Relaxed structures from a DFT study of an adatom of N on free-standing monolayer 2H-MoTe2

They can include metastable forms and reference structures, such as a clean host or a free molecule. Learned potentials proposed many of the starting structures, and made any amorphous part.

A slab (Mo36NTe72, charge +2, net moment 1 μB), relaxed in r2SCAN+rVV10:
109
Lattice="21.2375 0 0 -10.6187 18.3922 0 0 0 20" pbc="T T F"
Te -0.006 2.068 8.102
Te -8.834 17.354 8.107
Te 8.835 17.364 8.141
Te 3.535 2.043 8.175
Te 7.075 2.048 8.172
Te 10.615 2.047 8.168
Te 14.154 2.053 8.177
Te 17.686 2.053 8.155
Te -1.776 5.088 8.192
Te 1.772 5.092 8.184
Te 5.309 5.107 8.171
Te 8.847 5.109 8.166
Te 12.384 5.112 8.162
Te 15.921 5.116 8.167
Te -3.542 8.17 8.176
Te 0 8.163 8.182
Te 3.541 8.169 8.179
Te 7.079 8.171 8.168
Te 10.618 8.17 8.162
Te 14.157 8.174 8.171
Te -5.316 11.241 8.175
Te -1.772 11.24 8.18
Te 1.775 11.241 8.177
Te 5.317 11.24 8.174
Te 8.853 11.232 8.176
Te 12.389 11.231 8.167
Te -7.102 14.311 8.19
Te -3.552 14.313 8.182
Te 0.002 14.311 8.176
Te 3.558 14.317 8.189
Te 7.102 14.307 8.175
Te 10.62 14.29 8.152
Te -5.323 17.383 8.181
Te -1.775 17.376 8.178
Te 1.772 17.379 8.174
Te 5.32 17.39 8.174
Mo 0.03 0.025 9.814
Mo 3.499 0.008 9.982
Mo 7.069 0.012 9.974
Mo 10.619 0.009 9.97
Mo 14.165 0.008 9.973
Mo 17.71 0.057 9.974
Mo 1.75 3.025 9.984
Mo 19.469 3 9.978
Mo 5.302 3.065 9.973
Mo 8.846 3.07 9.967
Mo 12.381 3.076 9.966
Mo 15.937 3.077 9.971
Mo 0.003 6.11 9.975
Mo 3.545 6.119 9.975
Mo 7.08 6.128 9.967
Mo 10.617 6.131 9.963
Mo 14.151 6.127 9.966
Mo 17.683 6.123 9.975
Mo -1.773 9.188 9.973
Mo 1.771 9.192 9.973
Mo 5.316 9.195 9.971
Mo 8.853 9.186 9.966
Mo 12.381 9.192 9.966
Mo 15.925 9.196 9.971
Mo -3.55 12.265 9.972
Mo 0.004 12.265 9.972
Mo 3.552 12.261 9.972
Mo 7.089 12.264 9.972
Mo 10.63 12.265 9.97
Mo 14.143 12.255 9.974
Mo -5.329 15.343 9.974
Mo -1.774 15.332 9.972
Mo 1.774 15.339 9.972
Mo 8.906 15.313 9.973
Mo 5.348 15.351 9.973
Mo 12.33 15.355 9.976
Te 3.547 2.05 11.782
Te 7.083 2.053 11.77
Te 10.616 2.051 11.766
Te 14.148 2.058 11.762
Te 17.673 2.064 11.795
Te -1.779 5.095 11.764
Te 1.776 5.106 11.774
Te 5.319 5.11 11.771
Te 8.851 5.111 11.764
Te 12.38 5.113 11.766
Te 15.912 5.118 11.773
Te -3.544 8.174 11.77
Te -0.001 8.168 11.768
Te 3.543 8.174 11.767
Te 7.083 8.17 11.766
Te 10.618 8.167 11.766
Te 14.152 8.172 11.763
Te -5.314 11.239 11.769
Te -1.771 11.241 11.765
Te 1.774 11.242 11.768
Te 5.316 11.238 11.769
Te 8.855 11.225 11.762
Te 12.387 11.222 11.772
Te -7.098 14.306 11.763
Te -3.548 14.31 11.766
Te 0.002 14.31 11.768
Te 3.556 14.316 11.759
Te 7.098 14.301 11.773
Te 10.623 14.274 11.795
Te 8.761 17.321 11.813
Te -5.31 17.379 11.774
Te -1.77 17.376 11.766
Te 1.77 17.379 11.769
Te 5.313 17.389 11.775
N 0.033 0.029 11.878
Te -0.006 2.183 11.898
Te -8.739 17.302 11.885

A slab (Mo36NTe72, net moment 1 μB), relaxed in r2SCAN+rVV10:
109
Lattice="21.2375 0 0 -10.6187 18.3922 0 0 0 20" pbc="T T F"
Te 10.596 2.049 8.034
Te 14.135 2.047 8.013
Te -0.014 2.068 8.048
Te 17.682 2.053 8.04
Te -1.773 5.139 8.02
Te 12.368 5.121 8.037
Te 15.914 5.127 8.012
Te -3.54 8.187 8.034
Te 0.013 8.172 8.044
Te 14.143 8.191 8.033
Te -5.307 11.242 8.04
Te -1.762 11.24 8.037
Te 0.004 14.3 8.037
Te 3.549 14.297 8.045
Te -1.771 17.368 8.041
Te 1.76 17.365 8.035
Te 5.284 17.359 8.022
Te 8.823 17.371 8.049
Te 3.529 1.999 8.124
Te 7.05 2.043 8.095
Te 1.777 5.071 8.113
Te 5.298 5.094 8.082
Te 8.83 5.114 8.054
Te 3.546 8.162 8.068
Te 7.076 8.176 8.082
Te 10.606 8.188 8.054
Te 1.782 11.234 8.059
Te 5.324 11.242 8.068
Te 8.857 11.257 8.082
Te 12.375 11.265 8.095
Te -7.075 14.31 8.092
Te -3.546 14.31 8.081
Te 7.117 14.319 8.114
Te 10.652 14.336 8.122
Te -5.313 17.365 8.093
Te -8.906 17.403 8.371
Mo 10.615 0.005 9.83
Mo 14.148 0.009 9.819
Mo -1.777 3.123 9.823
Mo 12.375 3.064 9.82
Mo 15.89 3.088 9.805
Mo -0.023 6.142 9.848
Mo 10.603 6.14 9.842
Mo 14.153 6.144 9.819
Mo 17.685 6.137 9.818
Mo -1.76 9.199 9.832
Mo 15.923 9.198 9.829
Mo -3.53 12.238 9.844
Mo 0 12.262 9.838
Mo -1.744 15.331 9.844
Mo 1.773 15.318 9.832
Mo 5.289 15.342 9.849
Mo 7.029 18.37 9.825
Mo 20.999 0.14 9.935
Mo 1.753 3.013 9.919
Mo 5.279 3.071 9.899
Mo 8.852 3.074 9.851
Mo 3.553 6.133 9.879
Mo 7.073 6.121 9.868
Mo 1.772 9.187 9.852
Mo 5.3 9.202 9.867
Mo 8.854 9.207 9.868
Mo 12.383 9.189 9.851
Mo 7.085 12.249 9.88
Mo -7.042 12.25 9.865
Mo 3.549 12.265 9.852
Mo 10.598 12.285 9.899
Mo -5.308 15.326 9.895
Mo 8.888 15.368 9.919
Mo -3.512 18.367 9.866
Mo 3.656 0.002 9.975
Mo 12.446 15.222 9.973
Te 10.626 2.045 11.63
Te 14.145 2.054 11.612
Te 17.659 2.067 11.587
Te -1.8 5.138 11.637
Te 12.388 5.11 11.614
Te 15.913 5.116 11.612
Te -3.541 8.173 11.616
Te -0.007 8.18 11.643
Te 14.161 8.168 11.63
Te -5.28 11.206 11.649
Te -1.756 11.23 11.637
Te 1.769 11.241 11.636
Te -3.498 14.282 11.64
Te 0.016 14.299 11.637
Te 3.532 14.309 11.644
Te -1.726 17.363 11.65
Te 1.771 17.374 11.616
Te 5.271 17.383 11.638
Te 3.534 2.048 11.737
Te 7.094 2.044 11.651
Te -0.086 2.137 11.719
Te 1.751 5.119 11.653
Te 5.312 5.118 11.684
Te 8.855 5.11 11.652
Te 3.533 8.181 11.665
Te 7.077 8.176 11.654
Te 10.621 8.169 11.652
Te 5.301 11.243 11.665
Te 8.843 11.233 11.685
Te 12.396 11.227 11.65
Te -6.99 14.204 11.729
Te 7.063 14.317 11.653
Te 10.614 14.307 11.737
Te -5.178 17.344 11.729
Te 8.731 17.399 11.722
N -10.146 18.12 11.895
Te -8.421 17.12 11.988

A slab (Mo36NTe72, net moment 1 μB), relaxed in r2SCAN+rVV10:
109
Lattice="21.2375 0 0 -10.6187 18.3922 0 0 0 20" pbc="T T F"
Te 7.081 2.044 7.345
Te 10.62 2.044 7.346
Te 0.006 2.065 7.315
Te 17.691 2.059 7.325
Te 1.773 5.115 7.343
Te 5.311 5.11 7.344
Te 12.389 5.109 7.347
Te 15.926 5.114 7.344
Te -3.538 8.174 7.348
Te 0 8.175 7.346
Te 7.079 8.173 7.344
Te 10.62 8.173 7.345
Te -5.307 11.238 7.346
Te 1.769 11.24 7.346
Te 5.306 11.234 7.343
Te 12.394 11.233 7.342
Te -3.537 14.304 7.346
Te 0.001 14.304 7.347
Te 7.064 14.289 7.315
Te 10.635 14.288 7.319
Te -8.826 17.366 7.32
Te -5.301 17.369 7.341
Te 1.765 17.37 7.344
Te 5.293 17.369 7.325
Te 3.538 2.044 7.357
Te 14.162 2.042 7.364
Te -1.77 5.104 7.364
Te 8.85 5.109 7.352
Te 3.539 8.175 7.353
Te 14.16 8.173 7.355
Te -1.769 11.239 7.355
Te 8.848 11.242 7.358
Te -7.08 14.306 7.359
Te 3.544 14.308 7.364
Te -1.768 17.37 7.354
Te 8.848 17.372 7.397
Mo 7.076 0.003 9.142
Mo 10.625 0.003 9.144
Mo 17.625 0.043 9.135
Mo 0.076 0.055 9.118
Mo 19.47 3.034 9.14
Mo 1.75 3.075 9.139
Mo 5.317 3.07 9.14
Mo 8.85 3.06 9.142
Mo 12.381 3.07 9.144
Mo 15.948 3.079 9.143
Mo 0.012 6.135 9.143
Mo 3.542 6.125 9.142
Mo 7.075 6.133 9.141
Mo 10.624 6.133 9.143
Mo 14.159 6.124 9.145
Mo 17.686 6.135 9.145
Mo -5.303 9.199 9.145
Mo -1.769 9.19 9.145
Mo 1.765 9.199 9.143
Mo 5.315 9.197 9.142
Mo 8.849 9.188 9.141
Mo 12.385 9.197 9.143
Mo 3.542 12.25 9.143
Mo 14.158 12.25 9.142
Mo -3.544 12.264 9.144
Mo 0.006 12.264 9.144
Mo 7.062 12.274 9.139
Mo 10.637 12.268 9.138
Mo 8.84 15.234 9.117
Mo -5.3 15.333 9.142
Mo -1.769 15.32 9.144
Mo 1.761 15.335 9.145
Mo 5.338 15.341 9.14
Mo 12.369 15.339 9.137
Mo -7.075 18.373 9.137
Mo 3.538 18.369 9.143
Te 8.85 17.37 10.768
Te 3.537 2.042 10.921
Te 7.079 2.045 10.939
Te 10.619 2.044 10.941
Te 14.162 2.042 10.924
Te -1.768 5.099 10.923
Te 1.772 5.11 10.941
Te 5.311 5.109 10.939
Te 8.849 5.109 10.932
Te 12.388 5.109 10.942
Te 15.927 5.112 10.946
Te -3.538 8.174 10.943
Te 0.001 8.174 10.942
Te 3.54 8.174 10.932
Te 7.08 8.174 10.939
Te 10.618 8.174 10.94
Te 14.159 8.174 10.934
Te -5.309 11.24 10.941
Te -1.769 11.24 10.934
Te 1.771 11.24 10.942
Te 5.31 11.237 10.941
Te 8.849 11.243 10.921
Te 12.39 11.236 10.941
Te -7.085 14.309 10.922
Te -3.54 14.305 10.941
Te 0.001 14.304 10.942
Te 3.549 14.309 10.923
Te 10.622 14.295 10.945
Te -8.838 17.373 10.945
Te -5.305 17.371 10.941
Te -1.769 17.371 10.933
Te 1.766 17.37 10.946
Te 0.005 2.048 10.954
Te 17.694 2.055 10.958
Te 7.079 14.3 10.954
Te 5.298 17.369 10.957
N 8.665 17.48 12.685

A slab (Mo36NTe72, net moment 1 μB), relaxed in r2SCAN+rVV10:
109
Lattice="21.2375 0 0 -10.6187 18.3922 0 0 0 20" pbc="T T F"
Te -1.782 5.166 8.025
Te 1.783 5.169 8.022
Te -3.545 8.203 8.046
Te 3.546 8.204 8.043
Te 3.536 2.018 8.098
Te 7.073 2.029 8.097
Te 10.62 2.034 8.102
Te 14.168 2.029 8.1
Te 17.704 2.015 8.103
Te 0.001 2.111 8.102
Te 5.305 5.092 8.082
Te 8.849 5.087 8.075
Te 12.392 5.086 8.076
Te 15.935 5.09 8.086
Te 0 8.219 8.052
Te 7.078 8.161 8.057
Te 10.62 8.152 8.064
Te 14.162 8.16 8.06
Te 8.846 11.223 8.069
Te 12.393 11.223 8.069
Te -5.309 11.252 8.069
Te -1.773 11.278 8.063
Te 1.772 11.279 8.061
Te 5.309 11.252 8.067
Te -7.085 14.305 8.087
Te -3.56 14.338 8.103
Te 0 14.339 8.096
Te 3.559 14.338 8.103
Te 7.083 14.304 8.085
Te 10.618 14.273 8.091
Te -8.892 17.361 8.145
Te -1.786 17.385 8.111
Te 1.787 17.385 8.111
Te -5.369 17.393 8.151
Te 5.37 17.392 8.152
Te 8.894 17.36 8.153
Mo -1.823 3.175 9.849
Mo 1.828 3.179 9.844
Mo -3.527 6.172 9.848
Mo 0.001 6.163 9.831
Mo 3.528 6.173 9.845
Mo -1.781 9.229 9.845
Mo 1.781 9.229 9.844
Mo 0.005 0.039 9.902
Mo 7.066 0.01 9.915
Mo 10.619 -0.001 9.903
Mo 14.172 0.008 9.916
Mo 5.305 3.046 9.888
Mo 15.935 3.045 9.892
Mo 8.842 3.059 9.888
Mo 12.397 3.059 9.89
Mo 7.082 6.126 9.86
Mo 10.62 6.113 9.865
Mo 14.157 6.126 9.863
Mo -5.31 9.199 9.853
Mo 5.312 9.199 9.851
Mo 8.846 9.175 9.855
Mo 12.393 9.176 9.856
Mo 7.08 12.249 9.868
Mo 10.62 12.223 9.87
Mo 14.157 12.249 9.87
Mo -3.542 12.275 9.871
Mo 0 12.28 9.868
Mo 3.542 12.274 9.87
Mo 8.86 15.248 9.915
Mo -5.34 15.322 9.91
Mo -1.779 15.341 9.897
Mo 1.778 15.342 9.897
Mo 5.34 15.321 9.91
Mo 12.375 15.254 9.915
Mo 3.465 0.002 9.96
Mo 17.771 -0.001 9.965
Te 0.006 2.228 11.563
Te 5.295 5.126 11.644
Te 15.944 5.125 11.648
Te -3.538 8.201 11.649
Te 0.001 8.208 11.626
Te 3.539 8.201 11.647
Te 10.619 2.049 11.686
Te 3.511 2.088 11.694
Te 7.073 2.057 11.698
Te 14.166 2.055 11.7
Te 17.73 2.086 11.699
Te 8.845 5.112 11.667
Te 12.393 5.112 11.668
Te -1.768 5.188 11.658
Te 1.771 5.189 11.656
Te 7.074 8.168 11.651
Te 10.619 8.159 11.65
Te 14.165 8.168 11.652
Te -5.305 11.229 11.658
Te 5.305 11.228 11.656
Te 8.845 11.2 11.658
Te 12.392 11.201 11.659
Te -1.769 11.253 11.659
Te 1.77 11.252 11.658
Te -7.072 14.247 11.706
Te 7.069 14.242 11.707
Te 10.618 14.22 11.705
Te -3.546 14.304 11.685
Te 0 14.31 11.679
Te 3.545 14.302 11.684
Te -5.33 17.371 11.713
Te -1.775 17.375 11.699
Te 1.774 17.375 11.7
Te 5.327 17.369 11.716
Te -8.773 17.168 11.889
Te 8.757 17.155 11.897
N 10.605 18.05 11.978

A slab (Mo36NTe72, charge +1, net moment 2 μB), relaxed in r2SCAN+rVV10:
109
Lattice="21.2375 0 0 -10.6187 18.3922 0 0 0 20" pbc="T T F"
Te 0.001 2.1 8.12
Te -8.804 17.343 8.123
Te 8.806 17.344 8.121
Te 3.551 2.049 8.198
Te 7.084 2.045 8.207
Te 10.618 2.044 8.207
Te 14.153 2.045 8.204
Te 17.687 2.049 8.194
Te -1.777 5.109 8.202
Te 1.778 5.108 8.203
Te 5.314 5.112 8.207
Te 8.851 5.109 8.205
Te 12.387 5.11 8.203
Te 15.924 5.113 8.205
Te -3.542 8.174 8.21
Te 0 8.168 8.215
Te 3.543 8.173 8.211
Te 7.08 8.173 8.208
Te 10.619 8.172 8.205
Te 14.158 8.174 8.207
Te -5.312 11.239 8.212
Te -1.771 11.239 8.212
Te 1.771 11.239 8.21
Te 5.313 11.238 8.21
Te 8.849 11.233 8.206
Te 12.39 11.233 8.207
Te -7.085 14.299 8.205
Te -3.547 14.309 8.216
Te -0.001 14.306 8.211
Te 3.546 14.308 8.214
Te 7.086 14.299 8.202
Te 10.619 14.29 8.196
Te -5.309 17.378 8.206
Te -1.771 17.373 8.211
Te 1.77 17.373 8.209
Te 5.309 17.378 8.202
Mo 0.001 0.004 9.761
Mo 3.521 0.011 9.997
Mo 7.077 0.005 10.007
Mo 10.619 0.003 10.005
Mo 14.161 0.005 10.003
Mo 17.716 0.011 9.993
Mo 1.773 3.048 9.995
Mo 19.464 3.048 9.993
Mo 5.314 3.067 10.002
Mo 8.85 3.068 10.003
Mo 12.387 3.068 10.001
Mo 15.925 3.067 9.998
Mo 0 6.112 10
Mo 3.543 6.127 10.006
Mo 7.083 6.13 10.004
Mo 10.62 6.13 10.001
Mo 14.155 6.13 10.002
Mo 17.695 6.127 10.004
Mo -1.772 9.193 10.006
Mo 1.773 9.193 10.006
Mo 5.313 9.194 10.006
Mo 8.851 9.192 10.003
Mo 12.387 9.192 10.003
Mo 15.926 9.194 10.006
Mo -3.544 12.261 10.007
Mo 0.001 12.261 10.006
Mo 3.544 12.261 10.005
Mo 7.085 12.261 10.005
Mo 10.619 12.256 10.001
Mo 14.153 12.26 10.007
Mo -5.327 15.336 10.003
Mo -1.772 15.33 10.006
Mo 1.772 15.331 10.004
Mo 5.328 15.337 9.999
Mo 8.868 15.332 9.993
Mo 12.369 15.332 9.995
Te 3.55 2.05 11.798
Te 7.085 2.049 11.801
Te 10.62 2.046 11.799
Te 14.153 2.049 11.797
Te 17.687 2.049 11.794
Te -1.775 5.103 11.798
Te 1.774 5.103 11.8
Te 5.318 5.111 11.8
Te 8.853 5.11 11.8
Te 12.386 5.109 11.799
Te 15.921 5.11 11.798
Te -3.541 8.172 11.801
Te 0 8.165 11.795
Te 3.542 8.173 11.802
Te 7.083 8.172 11.801
Te 10.619 8.17 11.8
Te 14.156 8.171 11.8
Te -5.312 11.238 11.802
Te -1.77 11.239 11.801
Te 1.772 11.239 11.801
Te 5.312 11.239 11.801
Te 8.851 11.231 11.8
Te 12.386 11.231 11.801
Te -7.088 14.304 11.801
Te -3.548 14.31 11.797
Te 0.001 14.306 11.8
Te 3.549 14.31 11.793
Te 7.088 14.305 11.798
Te 10.618 14.291 11.797
Te -5.314 17.378 11.801
Te -1.77 17.373 11.802
Te 1.771 17.373 11.8
Te 5.314 17.378 11.796
N 21.236 -0.002 11.857
Te -0.001 2.155 11.874
Te -8.757 17.313 11.88
Te 8.754 17.312 11.878

A slab (Mo36NTe72, charge +1), relaxed in r2SCAN+rVV10:
109
Lattice="21.2375 0 0 -10.6187 18.3922 0 0 0 20" pbc="T T F"
Te 10.619 2.032 8.048
Te -1.777 5.142 8
Te 1.779 5.142 8.001
Te 5.305 5.085 8.032
Te 8.847 5.082 8.021
Te 12.391 5.081 8.02
Te 15.934 5.085 8.031
Te 10.619 8.143 8.007
Te -3.543 8.19 7.998
Te 0.001 8.205 8.004
Te 3.545 8.19 7.999
Te 7.077 8.153 8.006
Te 14.162 8.153 8.005
Te -5.312 11.246 8.017
Te 5.314 11.246 8.018
Te 8.847 11.214 8.02
Te 12.392 11.214 8.02
Te -1.773 11.272 8.014
Te 1.775 11.272 8.014
Te -7.095 14.303 8.047
Te 0.001 14.337 8.046
Te 7.097 14.303 8.048
Te 10.619 14.261 8.036
Te 3.527 2.011 8.065
Te 7.065 2.029 8.057
Te 14.173 2.029 8.056
Te 17.712 2.011 8.063
Te 0 2.073 8.091
Te -3.567 14.338 8.06
Te 3.569 14.338 8.06
Te -5.381 17.395 8.112
Te -1.789 17.384 8.062
Te 1.79 17.384 8.062
Te 5.383 17.395 8.112
Te -8.921 17.364 8.155
Te 8.923 17.364 8.155
Mo -1.809 3.143 9.831
Mo 1.808 3.142 9.833
Mo 8.844 3.058 9.839
Mo 12.395 3.058 9.839
Mo 15.946 3.052 9.85
Mo 7.081 6.118 9.812
Mo 10.619 6.108 9.812
Mo 14.158 6.118 9.811
Mo -3.536 6.157 9.805
Mo 0.001 6.158 9.796
Mo 3.538 6.157 9.806
Mo -1.778 9.22 9.797
Mo 1.779 9.22 9.798
Mo 5.314 9.193 9.802
Mo 8.849 9.164 9.803
Mo 12.39 9.164 9.803
Mo 15.925 9.193 9.801
Mo 7.086 12.241 9.824
Mo 10.619 12.218 9.826
Mo 14.154 12.241 9.823
Mo -3.548 12.269 9.821
Mo 0.001 12.277 9.818
Mo 3.55 12.269 9.822
Mo -1.779 15.341 9.848
Mo 1.781 15.341 9.848
Mo 3.469 0.02 9.939
Mo 7.062 0.006 9.87
Mo 10.62 0 9.853
Mo 14.177 0.007 9.87
Mo 17.771 0.021 9.938
Mo 5.293 3.052 9.851
Mo 8.892 15.229 9.881
Mo 12.348 15.227 9.88
Mo -5.352 15.326 9.87
Mo 5.354 15.326 9.87
Mo 0.001 0.054 9.965
Te 10.619 2.047 11.638
Te -0.001 2.253 11.591
Te 5.303 5.127 11.61
Te 8.848 5.109 11.619
Te 12.391 5.109 11.618
Te 15.936 5.127 11.609
Te -1.774 5.187 11.618
Te 1.775 5.187 11.619
Te 10.62 8.149 11.602
Te -3.54 8.196 11.6
Te 0.001 8.209 11.587
Te 3.541 8.196 11.6
Te 7.076 8.16 11.602
Te 14.163 8.16 11.601
Te -5.306 11.219 11.61
Te -1.77 11.249 11.609
Te 1.772 11.249 11.609
Te 5.308 11.22 11.611
Te 8.846 11.184 11.611
Te 12.393 11.184 11.611
Te -3.547 14.299 11.636
Te 0.001 14.307 11.631
Te 3.549 14.299 11.636
Te 3.52 2.093 11.681
Te 7.076 2.057 11.651
Te 14.163 2.057 11.65
Te 17.718 2.094 11.681
Te -7.074 14.233 11.667
Te 7.076 14.234 11.667
Te 10.62 14.188 11.688
Te -5.317 17.369 11.678
Te -1.771 17.373 11.652
Te 1.773 17.374 11.652
Te 5.319 17.37 11.677
Te -8.759 17.151 11.823
Te 8.766 17.154 11.823
N 10.623 18.076 12.002

A slab (Mo36NTe72, charge +2, net moment 1 μB), relaxed in HSE06:
109
Lattice="21.0747 0 0 -10.5374 18.2512 0 0 0 20" pbc="T T F"
Te -0.005 2.052 8.101
Te -8.762 17.221 8.106
Te 8.761 17.226 8.134
Te 3.509 2.026 8.182
Te 7.022 2.031 8.178
Te 10.535 2.03 8.173
Te 14.048 2.035 8.183
Te 17.553 2.035 8.165
Te -1.761 5.044 8.201
Te 1.758 5.049 8.192
Te 5.269 5.068 8.176
Te 8.78 5.07 8.17
Te 12.29 5.072 8.167
Te 15.8 5.076 8.172
Te -3.514 8.105 8.182
Te -0.001 8.097 8.188
Te 3.513 8.105 8.185
Te 7.024 8.109 8.173
Te 10.536 8.108 8.166
Te 14.049 8.112 8.177
Te 8.785 11.148 8.181
Te 12.295 11.146 8.172
Te -5.275 11.156 8.181
Te -1.759 11.152 8.187
Te 1.76 11.153 8.183
Te 5.275 11.154 8.179
Te -7.048 14.204 8.198
Te -3.525 14.203 8.188
Te 0.001 14.2 8.182
Te 3.53 14.207 8.196
Te 7.046 14.198 8.181
Te 10.539 14.184 8.162
Te -1.761 17.242 8.185
Te 1.759 17.244 8.18
Te -5.283 17.251 8.189
Te 5.28 17.256 8.18
Mo 0.028 0.02 9.793
Mo 3.471 0.014 9.983
Mo 7.016 0.012 9.974
Mo 10.539 0.008 9.969
Mo 14.057 0.006 9.972
Mo 17.576 0.055 9.973
Mo 1.741 2.994 9.984
Mo 5.262 3.041 9.971
Mo 8.779 3.045 9.964
Mo 19.322 2.97 9.979
Mo 12.287 3.052 9.963
Mo 15.818 3.054 9.97
Mo 0.004 6.06 9.975
Mo 3.518 6.07 9.974
Mo 7.025 6.081 9.964
Mo 10.537 6.085 9.959
Mo 14.043 6.08 9.964
Mo 17.547 6.074 9.974
Mo -5.271 9.126 9.969
Mo -1.759 9.115 9.972
Mo 1.756 9.12 9.972
Mo 5.275 9.125 9.968
Mo 8.785 9.116 9.963
Mo 12.285 9.123 9.963
Mo -3.524 12.171 9.972
Mo 0.003 12.17 9.971
Mo 3.524 12.166 9.971
Mo 7.033 12.171 9.971
Mo 10.55 12.172 9.968
Mo 14.034 12.162 9.973
Mo -5.289 15.227 9.975
Mo -1.761 15.214 9.972
Mo 1.759 15.221 9.971
Mo 5.307 15.233 9.973
Mo 8.837 15.195 9.972
Mo 12.233 15.242 9.976
Te 3.527 14.205 11.75
N 0.039 0.028 11.843
Te 3.524 2.035 11.775
Te 7.031 2.038 11.761
Te 10.535 2.035 11.756
Te 14.04 2.042 11.752
Te 17.538 2.045 11.785
Te -1.765 5.051 11.756
Te 1.764 5.064 11.766
Te 5.28 5.072 11.762
Te 8.784 5.073 11.753
Te 12.286 5.074 11.756
Te 15.789 5.079 11.765
Te -3.517 8.11 11.761
Te 0 8.103 11.76
Te 3.517 8.11 11.757
Te 7.029 8.108 11.755
Te 10.536 8.104 11.756
Te 14.044 8.11 11.752
Te 8.787 11.139 11.752
Te 12.292 11.137 11.763
Te -5.274 11.152 11.761
Te -1.758 11.153 11.756
Te 1.76 11.154 11.759
Te 5.274 11.152 11.76
Te -7.045 14.199 11.756
Te -3.52 14.201 11.759
Te 0.002 14.199 11.76
Te 7.043 14.192 11.766
Te 10.54 14.165 11.785
Te -5.269 17.247 11.767
Te -1.755 17.243 11.758
Te 1.756 17.245 11.761
Te 8.704 17.191 11.814
Te 5.273 17.255 11.768
Te -0.002 2.159 11.899
Te -8.674 17.171 11.889

A slab (Mo36NTe72, charge +1), relaxed in HSE06:
109
Lattice="21.0747 0 0 -10.5374 18.2512 0 0 0 20" pbc="T T F"
Te 8.779 5.04 8.041
Te 12.296 5.04 8.041
Te -1.766 5.105 8.018
Te 1.767 5.106 8.018
Te -3.517 8.128 8.02
Te 0 8.142 8.028
Te 3.517 8.128 8.02
Te 7.022 8.088 8.027
Te 10.538 8.077 8.029
Te 14.054 8.087 8.027
Te 8.778 11.122 8.041
Te 12.298 11.122 8.041
Te -5.271 11.157 8.04
Te -1.761 11.184 8.036
Te 1.761 11.184 8.036
Te 5.272 11.157 8.039
Te 3.501 1.993 8.082
Te 7.011 2.011 8.074
Te 10.537 2.014 8.067
Te 14.064 2.01 8.074
Te 17.574 1.993 8.081
Te 0.001 2.061 8.107
Te 5.263 5.045 8.053
Te 15.812 5.045 8.053
Te 10.538 14.146 8.058
Te -7.042 14.19 8.066
Te -3.542 14.226 8.08
Te 0 14.224 8.066
Te 3.542 14.226 8.079
Te 7.042 14.19 8.065
Te -1.776 17.248 8.08
Te 1.776 17.248 8.079
Te -5.344 17.261 8.132
Te 5.344 17.261 8.131
Te -8.857 17.228 8.168
Te 8.857 17.228 8.167
Mo -1.798 3.12 9.84
Mo 1.799 3.121 9.84
Mo -3.508 6.111 9.818
Mo 0 6.106 9.809
Mo 3.508 6.112 9.818
Mo 7.027 6.068 9.825
Mo 10.538 6.057 9.826
Mo 14.048 6.068 9.825
Mo -1.766 9.148 9.813
Mo 1.766 9.148 9.813
Mo 5.272 9.12 9.816
Mo 8.78 9.09 9.818
Mo 12.296 9.09 9.818
Mo 15.803 9.12 9.817
Mo 7.03 12.145 9.836
Mo 10.538 12.118 9.838
Mo 14.045 12.145 9.837
Mo -3.521 12.173 9.836
Mo 0 12.181 9.833
Mo 3.522 12.173 9.835
Mo 3.434 0.019 9.949
Mo 7.007 0.004 9.88
Mo 14.068 0.004 9.88
Mo 17.64 0.019 9.948
Mo 5.253 3.024 9.862
Mo 8.775 3.031 9.851
Mo 12.3 3.031 9.85
Mo 15.822 3.023 9.861
Mo 8.823 15.108 9.891
Mo 12.252 15.109 9.892
Mo -5.315 15.206 9.882
Mo -1.767 15.221 9.86
Mo 1.767 15.221 9.86
Mo 5.315 15.206 9.881
Mo 0 18.247 9.863
Mo 0 0.057 9.969
Te 10.538 2.028 11.641
Te 0.001 2.236 11.585
Te -1.761 5.146 11.624
Te 1.762 5.146 11.624
Te 5.261 5.085 11.613
Te 8.779 5.066 11.625
Te 12.296 5.065 11.625
Te 15.814 5.084 11.613
Te -3.513 8.132 11.609
Te 0 8.142 11.592
Te 3.514 8.133 11.608
Te 7.021 8.094 11.609
Te 10.538 8.082 11.608
Te 14.054 8.094 11.609
Te -5.266 11.132 11.617
Te 5.267 11.132 11.617
Te 8.777 11.094 11.617
Te 12.298 11.094 11.618
Te -1.757 11.162 11.616
Te 1.758 11.162 11.616
Te -3.522 14.189 11.641
Te 0 14.197 11.636
Te 3.523 14.189 11.64
Te 7.022 2.038 11.655
Te 14.053 2.038 11.655
Te 3.493 2.079 11.684
Te 17.582 2.077 11.684
Te -7.022 14.121 11.673
Te 7.022 14.121 11.672
Te 10.537 14.074 11.688
Te -5.28 17.237 11.68
Te -1.759 17.238 11.656
Te 1.759 17.238 11.656
Te 5.28 17.237 11.679
Te -8.696 17.014 11.833
Te 8.696 17.014 11.832
N 10.537 17.932 11.982
